Relaxed crystal structures

ZrNBr (R-3m), relaxed in vdW-DF3-opt2:
{"group": "R-3m", "cell": {"a": 3.639, "c": 29.23}, "sites": [["Zr", "6c", 0, 0, 0.1222], ["N", "6c", 0, 0, 0.1963], ["Br", "6c", 0, 0, 0.3878]]}

TiNBr (Pmmn), relaxed in vdW-DF3-opt2:
{"group": "Pmmn", "origin": 1, "cell": {"a": 3.925, "b": 3.352, "c": 8.275}, "sites": [["Ti", "2b", 0, 0.5, 0.0899], ["N", "2a", 0, 0, 0.957], ["Br", "2a", 0, 0, 0.3299]]}

ZrPCl (Pmmn), relaxed in vdW-DF3-opt2:
{"group": "Pmmn", "origin": 1, "cell": {"a": 5.167, "b": 3.693, "c": 7.332}, "sites": [["Zr", "2b", 0, 0.5, 0.1265], ["P", "2a", 0, 0, 0.8768], ["Cl", "2a", 0, 0, 0.3751]]}

HfNBr (Pmmn), relaxed in vdW-DF3-opt2:
{"group": "Pmmn", "origin": 1, "cell": {"a": 4.115, "b": 3.56, "c": 8.605}, "sites": [["Hf", "2b", 0, 0.5, 0.1001], ["N", "2a", 0, 0, 0.9636], ["Br", "2a", 0, 0, 0.3412]]}
